Relaxed structures from a DFT study of F on C's site in C (Fd-3m)

They can include metastable forms and reference structures, such as a clean host or a free molecule. Learned potentials proposed many of the starting structures, and made any amorphous part.

A periodic cell (C255F, charge +1), relaxed in DD-r2SCAN (17.3% exact exchange):
256
Lattice="-7.0913 7.0913 7.0913 7.0913 -7.0913 7.0913 7.0913 7.0913 -7.0913" pbc="T T T"
C 7.09 7.091 -7.088
C 6.201 6.203 -6.2
C 7.087 5.32 -5.317
C 5.316 7.09 -5.313
C 6.202 4.431 -4.431
C 4.429 6.202 -4.429
C 7.971 6.21 -4.432
C 6.202 7.978 -4.429
C 4.431 9.749 -4.429
C 3.545 3.544 -3.544
C 7.089 3.545 -3.546
C 5.317 5.317 -3.545
C 8.854 5.327 -3.547
C 3.544 7.09 -3.544
C 7.088 7.093 -3.546
C 5.317 8.864 -3.545
C 3.546 10.635 -3.546
C 2.661 2.659 -2.658
C 4.431 4.431 -2.659
C 7.976 4.431 -2.661
C 2.659 6.206 -2.656
C 6.204 6.204 -2.66
C 4.43 7.977 -2.659
C 3.545 1.773 -1.772
C 7.089 1.772 -1.772
C 1.782 3.549 -1.765
C 5.318 3.543 -1.775
C 8.864 3.544 -1.774
C 3.547 5.32 -1.772
C 7.091 5.315 -1.776
C 1.773 7.093 -1.772
C 5.318 7.091 -1.775
C 3.544 8.865 -1.775
C 10.601 1.759 -1.732
C 2.659 0.888 -0.887
C 6.202 0.886 -0.886
C 9.723 0.879 -0.857
C 13.287 0.887 -0.873
C 0.909 2.671 -0.86
C 4.432 2.659 -0.886
C 7.975 2.657 -0.885
C 11.523 2.651 -0.873
C 2.665 4.437 -0.881
C 6.204 4.426 -0.892
C 9.752 4.429 -0.888
C 0.89 6.212 -0.881
C 4.433 6.205 -0.888
C 2.658 7.98 -0.888
C 3.544 0.003 -0.003
C 7.086 -0.001 0.004
C 10.627 -0.008 0.017
C 1.78 1.772 0.01
C 5.317 1.773 0.001
C 8.851 1.77 0.014
C 12.407 1.772 0.012
C 3.548 3.546 0.004
C 7.09 3.543 -0.002
C 10.636 3.545 0.004
C 0.005 3.552 0.016
C 1.775 5.322 0.005
C 5.319 5.309 -0.011
C 8.865 5.316 -0.002
C 0 7.094 0.004
C 3.547 7.094 0
C 1.762 8.866 -0.011
C 1.769 12.412 -0.002
C 2.654 -0.88 0.883
C 6.2 -0.886 0.886
C 9.743 -0.892 0.896
C 0.885 0.888 0.89
C 4.43 0.888 0.886
C 7.969 0.885 0.895
C 11.519 0.883 0.896
C -0.886 2.661 0.895
C 2.663 2.662 0.893
C 6.203 2.658 0.887
C 9.748 2.656 0.891
C 0.891 4.438 0.897
C 4.434 4.432 0.887
C 7.98 4.426 0.883
C -0.885 6.21 0.893
C 2.663 6.21 0.89
C 6.207 6.183 0.862
C 0.886 7.981 0.887
C 4.436 7.983 0.881
C 2.636 9.754 0.862
C 0.879 11.526 0.883
C 3.54 -1.763 1.767
C 10.633 -1.777 1.778
C 1.77 0.002 1.773
C 5.316 0.001 1.773
C 8.858 -0.002 1.778
C 0 1.774 1.777
C 3.546 1.773 1.775
C 7.087 1.772 1.777
C 10.634 1.771 1.778
C -1.773 3.546 1.777
C 1.775 3.548 1.778
C 5.318 3.545 1.773
C 8.864 3.543 1.774
C 0.001 5.322 1.778
C 3.548 5.323 1.776
C 7.094 5.309 1.768
C -1.773 7.093 1.775
C 1.776 7.095 1.776
C 5.328 7.083 1.754
C -0.002 8.865 1.773
C 3.536 8.875 1.754
C -1.775 10.633 1.777
C 1.763 10.641 1.768
C 6.192 -2.658 2.658
C 9.748 -2.663 2.662
C 2.637 -2.638 2.656
C 4.428 -0.883 2.657
C 7.973 -0.888 2.662
C 2.658 0.888 2.66
C 6.202 0.887 2.661
C 9.747 0.885 2.663
C 0.887 2.66 2.662
C 4.432 2.659 2.66
C 7.976 2.658 2.66
C -0.886 4.434 2.662
C 2.661 4.434 2.663
C 6.205 4.429 2.658
C 9.755 4.426 2.659
C -2.659 6.205 2.66
C 0.887 6.208 2.663
C 4.441 6.208 2.665
C -0.888 7.979 2.66
C 2.661 7.987 2.665
C -2.66 9.748 2.661
C 0.882 9.752 2.658
C 5.316 -1.77 3.545
C 8.864 -1.772 3.545
C 3.545 0.001 3.545
C 7.089 0 3.547
C 1.772 1.773 3.546
C 5.317 1.773 3.546
C 8.862 1.772 3.547
C -0.001 3.545 3.547
C 3.545 3.545 3.547
C 7.089 3.545 3.545
C -1.774 5.319 3.546
C 1.768 5.315 3.548
C 5.318 5.316 3.547
C 8.872 5.309 3.544
C -3.546 7.091 3.545
C -0.002 7.092 3.547
C -1.774 8.864 3.546
C 1.769 8.864 3.547
C 3.535 7.082 3.556
F 5.186 8.733 3.863
C 4.435 -2.658 4.424
C 2.658 -0.886 4.429
C 6.204 -0.883 4.433
C 0.886 0.886 4.431
C 4.432 0.887 4.431
C 7.976 0.887 4.433
C -0.888 2.659 4.431
C 2.659 2.658 4.432
C 6.202 2.659 4.431
C 9.748 2.659 4.431
C -2.661 4.433 4.431
C 0.883 4.43 4.433
C 4.43 4.429 4.435
C 7.976 4.431 4.43
C -0.888 6.206 4.432
C 2.646 6.193 4.442
C 6.197 6.204 4.429
C -2.66 7.979 4.431
C 0.882 7.977 4.435
C -0.888 9.749 4.431
C 2.657 9.744 4.429
C 7.99 -2.645 4.45
C 6.359 -4.277 4.602
C 4.326 7.873 4.572
C 7.104 -5.316 5.335
C 5.32 -3.532 5.335
C 3.546 -1.775 5.317
C 7.094 -1.763 5.327
C 1.775 -0.001 5.315
C 5.318 0.001 5.319
C 0 1.772 5.316
C 3.548 1.772 5.316
C 7.087 1.773 5.316
C -1.775 3.546 5.316
C 1.77 3.543 5.318
C 5.317 3.544 5.319
C 8.86 3.546 5.315
C -3.548 5.322 5.315
C -0.003 5.317 5.318
C 3.54 5.308 5.327
C 7.088 5.32 5.317
C -1.775 7.095 5.316
C 1.761 7.087 5.327
C 5.304 7.057 5.359
C 6.216 -2.635 6.232
C 0.889 -0.891 6.198
C 4.433 -0.886 6.204
C -0.886 0.885 6.199
C 2.665 0.885 6.198
C 6.204 0.887 6.206
C -2.662 2.661 6.199
C 0.886 2.657 6.201
C 4.431 2.658 6.206
C 7.97 2.66 6.199
C -4.437 4.436 6.198
C -0.889 4.433 6.201
C 2.654 4.426 6.21
C 6.201 4.43 6.206
C -2.662 6.212 6.198
C 0.879 6.201 6.21
C 4.423 6.179 6.234
C 7.973 6.207 6.203
C 5.316 -1.765 7.101
C 0.004 -0.005 7.079
C 3.548 -0.001 7.089
C -1.773 1.773 7.085
C 1.783 1.771 7.078
C 5.317 1.772 7.092
C -0.003 3.544 7.089
C 3.544 3.542 7.095
C 7.087 3.546 7.089
C -3.552 3.551 7.079
C -1.776 5.33 7.078
C 1.768 5.315 7.095
C 5.315 5.306 7.105
C 4.433 -2.66 7.982
C 2.664 -0.89 7.974
C 0.91 0.883 7.95
C 4.432 0.886 7.977
C -0.89 2.657 7.969
C 2.659 2.655 7.977
C 6.203 2.659 7.978
C 0.881 4.428 7.979
C 4.429 4.424 7.986
C -2.664 4.457 7.95
C 0.014 1.766 8.841
C -1.781 3.56 8.841
C 3.547 -1.775 8.865
C 1.781 -0.005 8.858
C 3.546 1.771 8.864
C 1.769 3.543 8.866
C -0.004 5.316 8.866
C -0.726 0.738 9.578
C -2.808 2.821 9.578
C 0.907 -0.908 9.747
C 2.662 0.884 9.748
C 0.886 2.647 9.75
C 0.01 -0.01 10.623
C 1.774 1.772 10.636
C -0.011 3.536 10.63
C -3.557 3.557 10.623
C 2.659 -0.886 11.52
C 0.887 0.89 11.515
C 1.769 0.002 12.408

A periodic cell (C255F, net moment 1 μB), relaxed in DD-r2SCAN (17.3% exact exchange):
256
Lattice="-7.0913 7.0913 7.0913 7.0913 -7.0913 7.0913 7.0913 7.0913 -7.0913" pbc="T T T"
C 7.087 5.321 -5.318
C 5.316 7.091 -5.316
C 6.203 4.432 -4.431
C 4.431 6.205 -4.429
C 6.202 7.979 -4.431
C 4.432 9.749 -4.431
C 3.546 3.546 -3.544
C 7.089 3.545 -3.546
C 5.318 5.318 -3.544
C 3.548 7.095 -3.543
C 7.087 7.094 -3.546
C 3.547 10.634 -3.546
C 2.661 2.661 -2.658
C 4.432 4.432 -2.658
C 7.976 4.432 -2.661
C 2.666 6.212 -2.658
C 6.204 6.205 -2.659
C 4.432 7.979 -2.659
C 2.658 9.751 -2.659
C 3.545 1.774 -1.773
C 7.088 1.772 -1.772
C 5.318 3.543 -1.775
C 8.865 3.543 -1.775
C 1.781 3.551 -1.769
C 3.548 5.322 -1.771
C 7.091 5.316 -1.775
C 1.775 7.095 -1.771
C 5.318 7.092 -1.773
C 3.545 8.865 -1.773
C 10.594 1.75 -1.732
C 2.659 0.889 -0.886
C 6.201 0.887 -0.886
C 9.719 0.877 -0.856
C 13.285 0.89 -0.887
C 11.525 2.649 -0.887
C 0.906 2.66 -0.866
C 4.432 2.66 -0.886
C 7.975 2.657 -0.885
C 2.664 4.436 -0.883
C 6.204 4.426 -0.892
C 0.889 6.21 -0.883
C 4.433 6.205 -0.886
C 2.659 7.98 -0.886
C 3.543 0.004 -0.003
C 7.085 0 0.004
C 10.626 -0.01 0.017
C 14.178 0.002 -0.002
C 1.781 1.775 0.01
C 5.317 1.773 0.001
C 8.849 1.769 0.014
C 12.407 1.771 0.004
C 0.003 3.549 0.008
C 3.547 3.547 0.003
C 7.09 3.543 -0.002
C 10.638 3.543 -0.002
C 1.775 5.321 0.003
C 5.32 5.309 -0.009
C 0 7.094 0.003
C 3.548 7.095 0.004
C 1.762 8.866 -0.009
C 2.655 -0.881 0.883
C 6.201 -0.884 0.886
C 9.744 -0.892 0.896
C 13.292 -0.887 0.889
C 0.885 0.889 0.887
C 4.43 0.888 0.887
C 7.968 0.886 0.895
C 11.519 0.884 0.892
C -0.887 2.66 0.889
C 2.663 2.66 0.892
C 6.203 2.658 0.887
C 9.749 2.657 0.889
C 0.888 4.435 0.892
C 4.433 4.431 0.887
C 7.979 4.427 0.884
C -0.887 6.21 0.893
C 2.661 6.208 0.89
C 6.204 6.184 0.866
C 0.884 7.98 0.887
C 4.438 7.985 0.889
C -0.888 9.75 0.887
C 2.637 9.751 0.866
C 0.88 11.526 0.884
C 3.54 -1.763 1.768
C 7.089 -1.771 1.774
C 10.636 -1.776 1.778
C 1.769 0.003 1.772
C 5.316 0.002 1.773
C 8.859 0 1.778
C -0.002 1.773 1.774
C 3.547 1.774 1.776
C 7.086 1.772 1.777
C 10.635 1.772 1.776
C -1.774 3.545 1.774
C 1.774 3.546 1.776
C 5.318 3.545 1.774
C 8.865 3.543 1.773
C -0.001 5.32 1.776
C 3.547 5.321 1.776
C 7.094 5.31 1.769
C -1.773 7.093 1.776
C 1.774 7.094 1.776
C 5.331 7.083 1.76
C -0.002 8.864 1.774
C 3.536 8.878 1.76
C -1.774 10.633 1.777
C 1.763 10.641 1.769
C 6.204 -2.654 2.66
C 9.752 -2.658 2.662
C 2.636 -2.637 2.66
C 0.879 -0.88 2.659
C 4.43 -0.883 2.658
C 7.977 -0.884 2.662
C 2.658 0.887 2.659
C 6.202 0.887 2.661
C 9.749 0.887 2.662
C 0.885 2.659 2.66
C 4.432 2.658 2.661
C 7.976 2.658 2.66
C -0.888 4.432 2.66
C 2.657 4.43 2.662
C 6.205 4.429 2.659
C -2.66 6.204 2.659
C 0.883 6.204 2.662
C 4.434 6.204 2.67
C -0.888 7.978 2.661
C 2.658 7.981 2.67
C -2.659 9.749 2.661
C 0.882 9.751 2.659
C 3.534 -3.53 3.532
C 7.11 -3.525 3.547
C 1.761 -1.762 3.544
C 5.319 -1.771 3.544
C 8.876 -1.76 3.548
C 3.545 0.001 3.545
C 7.09 0.002 3.547
C -1.774 1.773 3.546
C 1.771 1.772 3.546
C 5.317 1.773 3.546
C 8.863 1.773 3.547
C -0.005 3.542 3.547
C 3.544 3.543 3.547
C 7.09 3.545 3.546
C -1.775 5.318 3.546
C 1.758 5.304 3.55
C 5.316 5.315 3.548
C -3.546 7.091 3.545
C -0.004 7.09 3.547
C -1.774 8.864 3.546
C 1.768 8.862 3.548
C 3.503 7.05 3.568
F 5.07 8.617 3.799
C 4.436 -2.66 4.426
C 8.002 -2.634 4.431
C 2.658 -0.885 4.43
C 6.205 -0.883 4.433
C 0.885 0.886 4.431
C 4.432 0.887 4.431
C 7.977 0.888 4.433
C -0.889 2.658 4.432
C 2.658 2.657 4.432
C 6.203 2.658 4.432
C -2.661 4.432 4.431
C 0.877 4.424 4.433
C 4.428 4.427 4.435
C 7.976 4.431 4.43
C -0.89 6.204 4.432
C 2.628 6.175 4.442
C 6.194 6.204 4.429
C -2.66 7.979 4.431
C 0.88 7.975 4.435
C -0.889 9.749 4.432
C 2.658 9.741 4.429
C 6.372 -4.264 4.573
C 4.298 7.845 4.563
C 7.104 -5.305 5.326
C 5.331 -3.532 5.326
C 3.548 -1.775 5.316
C 7.096 -1.763 5.322
C 1.775 -0.001 5.316
C 5.318 0.001 5.319
C -0.001 1.772 5.318
C 3.548 1.771 5.316
C 7.088 1.774 5.317
C -1.775 3.546 5.318
C 1.768 3.541 5.319
C 5.316 3.543 5.32
C 8.86 3.546 5.316
C -3.548 5.321 5.316
C -0.006 5.315 5.319
C 3.535 5.301 5.329
C 7.087 5.32 5.316
C -1.776 7.095 5.316
C 1.755 7.081 5.329
C 5.294 7.05 5.36
C 2.661 -2.662 6.202
C 6.204 -2.639 6.225
C 0.889 -0.89 6.2
C 4.433 -0.886 6.205
C -0.886 0.886 6.203
C 2.666 0.886 6.198
C 6.204 0.887 6.206
C -2.661 2.661 6.203
C 0.886 2.657 6.203
C 4.431 2.657 6.206
C 7.971 2.66 6.2
C -4.436 4.435 6.2
C -0.89 4.432 6.203
C 2.652 4.422 6.211
C 6.201 4.43 6.206
C -2.661 6.212 6.198
C 0.876 6.199 6.211
C 4.421 6.175 6.235
C 1.775 -1.776 7.089
C 5.319 -1.763 7.101
C 0.004 -0.004 7.082
C 3.548 -0.001 7.089
C -1.772 1.774 7.091
C 1.785 1.771 7.079
C 5.318 1.772 7.092
C -0.003 3.544 7.091
C 3.544 3.541 7.095
C 7.087 3.546 7.09
C -3.551 3.551 7.082
C -5.323 5.321 7.089
C -1.776 5.332 7.079
C 1.767 5.314 7.096
C 5.314 5.305 7.106
C 4.433 -2.66 7.978
C 2.664 -0.89 7.975
C 0.911 0.887 7.953
C 4.432 0.886 7.978
C -0.889 2.658 7.975
C 2.661 2.657 7.977
C 0.883 4.43 7.98
C 4.431 4.424 7.986
C -2.659 4.458 7.953
C 0.019 1.77 8.846
C -1.777 3.566 8.846
C 3.547 -1.776 8.863
C 1.782 -0.004 8.859
C 3.546 1.772 8.865
C 1.773 3.545 8.866
C -0.715 0.74 9.583
C -2.807 2.831 9.583
C 2.661 0.885 9.749
C 2.664 -2.666 9.751
C 0.907 -0.908 9.751
C 0.89 2.659 9.751
C 1.782 -1.783 10.635
C 0.015 -0.01 10.623
C 1.774 1.774 10.636
C 2.659 -0.886 11.521
C 0.885 0.892 11.518
C 1.77 0.003 12.407
C 0.882 -0.883 13.293

A periodic cell (C255F, charge -1, net moment 2 μB), relaxed in DD-r2SCAN (17.3% exact exchange):
256
Lattice="-7.0913 7.0913 7.0913 7.0913 -7.0913 7.0913 7.0913 7.0913 -7.0913" pbc="T T T"
C 7.088 5.321 -5.32
C 5.317 7.092 -5.318
C 6.204 4.432 -4.432
C 9.732 4.449 -4.428
C 4.432 6.206 -4.432
C 3.547 3.547 -3.544
C 5.319 5.319 -3.546
C 8.854 5.327 -3.548
C 3.55 7.096 -3.545
C 2.663 2.662 -2.655
C 4.434 4.432 -2.66
C 7.977 4.431 -2.661
C 2.669 6.215 -2.659
C 6.204 6.205 -2.66
C 4.433 7.98 -2.66
C 3.547 1.774 -1.771
C 5.32 3.541 -1.777
C 8.867 3.54 -1.777
C 1.793 3.558 -1.76
C 3.551 5.323 -1.772
C 7.091 5.315 -1.776
C 1.776 7.098 -1.772
C 5.319 7.091 -1.773
C 3.545 8.865 -1.773
C 2.66 0.888 -0.884
C 6.204 0.886 -0.886
C 9.732 0.89 -0.869
C 4.434 2.658 -0.886
C 7.977 2.657 -0.887
C 2.67 4.438 -0.879
C 6.204 4.423 -0.895
C 9.753 4.428 -0.89
C 0.892 6.217 -0.879
C 4.434 6.204 -0.889
C 7.979 6.202 -0.89
C 2.657 7.98 -0.889
C 6.204 7.976 -0.887
C 4.429 9.75 -0.887
C 2.655 11.525 -0.89
C 0.923 2.67 -0.849
C 3.545 0.002 -0.001
C 7.088 -0.002 0.003
C 10.633 -0.002 0.005
C 1.79 1.777 0.019
C 5.319 1.772 0.001
C 8.853 1.77 0.01
C 3.551 3.546 0.005
C 7.091 3.542 -0.003
C 0.011 3.558 0.021
C 1.777 5.324 0.006
C 5.32 5.303 -0.015
C 8.865 5.316 -0.002
C -0.001 7.098 0.005
C 3.546 7.093 -0.001
C 7.092 7.086 -0.007
C 1.756 8.867 -0.015
C 5.315 8.861 0.002
C 3.539 10.638 -0.007
C 1.769 12.412 -0.002
C 2.657 -0.884 0.885
C 6.202 -0.887 0.887
C 9.748 -0.888 0.89
C 13.293 -0.886 0.886
C 0.887 0.888 0.889
C 4.432 0.886 0.888
C 7.971 0.887 0.892
C 11.522 0.886 0.888
C -0.884 2.662 0.892
C 2.669 2.659 0.897
C 6.204 2.658 0.887
C 9.75 2.657 0.886
C 0.892 4.438 0.899
C 4.434 4.429 0.886
C 7.979 4.428 0.884
C -0.888 6.215 0.897
C 2.66 6.207 0.889
C 6.197 6.178 0.86
C 0.882 7.98 0.886
C 4.429 7.975 0.884
C 2.631 9.743 0.86
C 0.881 11.525 0.884
C 3.542 -1.768 1.771
C 7.087 -1.777 1.777
C 10.636 -1.774 1.775
C 1.77 0.002 1.773
C 5.317 -0.001 1.774
C 8.861 0 1.775
C 0 1.774 1.776
C 3.55 1.773 1.779
C 7.088 1.772 1.776
C 10.637 1.773 1.773
C -1.773 3.547 1.776
C 1.776 3.546 1.78
C 5.319 3.544 1.774
C 8.866 3.543 1.772
C -0.001 5.323 1.78
C 3.546 5.317 1.775
C 7.092 5.31 1.768
C -1.774 7.096 1.779
C 1.77 7.093 1.775
C 5.323 7.071 1.753
C -0.002 8.865 1.774
C 3.524 8.87 1.753
C -1.775 10.635 1.776
C 1.764 10.638 1.768
C 6.322 7.817 2.5
C 4.271 9.869 2.5
C 6.201 -2.663 2.672
C 9.752 -2.658 2.662
C 0.88 -0.881 2.66
C 4.431 -0.886 2.66
C 7.978 -0.884 2.662
C -0.888 0.887 2.66
C 2.659 0.886 2.661
C 6.203 0.887 2.661
C 9.75 0.888 2.66
C -2.659 2.658 2.66
C 0.885 2.658 2.662
C 4.433 2.658 2.662
C 7.977 2.659 2.659
C -0.889 4.432 2.662
C 2.657 4.429 2.662
C 6.204 4.43 2.658
C -2.66 6.206 2.661
C 0.882 6.204 2.662
C 4.429 6.202 2.657
C 7.993 6.188 2.663
C -0.888 7.98 2.662
C 2.656 7.975 2.657
C -2.66 9.75 2.661
C 0.884 9.75 2.658
C 5.32 -1.772 3.549
C -0.003 0.002 3.545
C 3.545 -0.001 3.546
C 7.091 0.002 3.547
C -1.774 1.773 3.546
C 1.772 1.772 3.547
C 5.317 1.773 3.546
C 8.863 1.774 3.545
C -3.544 3.543 3.545
C -0.006 3.541 3.549
C 3.545 3.544 3.548
C 7.089 3.546 3.545
C -1.775 5.319 3.547
C 1.756 5.303 3.549
C 5.315 5.319 3.543
C 8.872 5.309 3.543
C -3.547 7.092 3.546
C -0.002 7.091 3.548
C 7.088 7.083 3.525
C -1.774 8.864 3.546
C 1.773 8.861 3.543
C -0.001 10.636 3.545
C 3.537 10.635 3.525
C 7.141 -3.495 3.577
C 8.881 -1.755 3.551
C 3.524 7.071 3.552
C 4.443 -2.663 4.43
C 8.014 -2.622 4.443
C 2.659 -0.887 4.431
C 6.207 -0.881 4.436
C 0.885 0.886 4.433
C 4.432 0.887 4.432
C 7.977 0.889 4.432
C -0.89 2.657 4.433
C 2.658 2.658 4.433
C 6.202 2.659 4.43
C 9.749 2.66 4.431
C -2.661 4.432 4.433
C 0.876 4.423 4.433
C 4.429 4.43 4.433
C 7.976 4.432 4.43
C -0.889 6.205 4.433
C 2.631 6.178 4.426
C 6.197 6.21 4.426
C -2.66 7.979 4.432
C 0.884 7.976 4.433
C -0.887 9.748 4.43
C 2.664 9.744 4.426
C 6.359 -4.277 4.588
C 4.271 7.817 4.551
C 3.549 -1.777 5.316
C 7.102 -1.752 5.331
C 1.775 -0.002 5.317
C 5.318 0.002 5.32
C -0.002 1.771 5.319
C 3.547 1.772 5.317
C 7.086 1.775 5.314
C -1.776 3.545 5.319
C 1.768 3.542 5.32
C 5.316 3.546 5.318
C 8.859 3.547 5.315
C -3.548 5.321 5.317
C -0.005 5.315 5.32
C 3.539 5.31 5.321
C 7.085 5.323 5.314
C -1.775 7.094 5.317
C 1.764 7.086 5.321
C 5.296 7.083 5.317
C 3.537 8.843 5.317
C -0.001 8.862 5.318
C 7.141 -5.287 5.37
C 5.349 -3.495 5.37
C 6.201 -6.193 6.201
C 4.443 -4.434 6.201
C 6.214 -2.622 6.243
C 4.433 -0.884 6.207
C 2.664 0.887 6.2
C 6.203 0.889 6.206
C 0.885 2.657 6.206
C 4.43 2.659 6.206
C 7.967 2.659 6.196
C -0.89 4.431 6.206
C 2.655 4.428 6.208
C 6.201 4.432 6.205
C -2.66 6.21 6.2
C 0.881 6.202 6.207
C 4.434 6.188 6.222
C 7.973 6.208 6.202
C 7.087 -7.087 7.088
C 5.32 -5.316 7.093
C 3.549 -3.549 7.088
C 5.322 -1.755 7.11
C 3.546 0 7.09
C 1.781 1.77 7.082
C 5.316 1.774 7.092
C -0.006 3.54 7.096
C 3.543 3.543 7.095
C 7.086 3.547 7.088
C -1.777 5.327 7.082
C 1.769 5.316 7.094
C 5.314 5.309 7.101
C 4.433 -2.658 7.98
C 2.661 -0.888 7.977
C 0.902 0.89 7.961
C 4.431 0.888 7.979
C -0.894 2.652 7.984
C 2.658 2.657 7.979
C 6.203 2.66 7.978
C -2.657 4.449 7.961
C 0.881 4.428 7.981
C 4.431 4.427 7.984
C 3.546 -1.774 8.865
C 1.777 -0.002 8.862
C -0.003 1.752 8.857
C 3.544 1.773 8.866
C -1.795 3.543 8.857
C 1.768 3.542 8.869
C 2.664 -2.665 9.751
C 2.659 0.886 9.751
C 0.881 2.657 9.763
C 1.773 1.775 10.64
F -1.489 2.058 10.922
C 2.658 -0.886 11.522
C 0.881 0.899 11.522
C 1.768 0.004 12.407
